Relaxed crystal structures

Co3Mn5O12 (R3), relaxed in r2SCAN+U:
{"group": "R3", "cell": {"a": 4.969, "c": 27.704}, "sites": [["Mn", "3a", 0, 0, 0.1812], ["Co", "3a", 0, 0, 0.3208], ["Co", "3a", 0, 0, 0.6818], ["Co", "3a", 0, 0, 0.8198], ["Mn", "3a", 0, 0, 0.0793], ["Mn", "3a", 0, 0, 0.4213], ["Mn", "3a", 0, 0, 0.5815], ["Mn", "3a", 0, 0, 0.9231], ["O", "9b", 0.6835, 0.9753, 0.1227], ["O", "9b", 0.684, 0.9791, 0.6238], ["O", "9b", 0.3181, 0.0235, 0.3791], ["O", "9b", 0.3166, 0.0275, 0.8802]]}
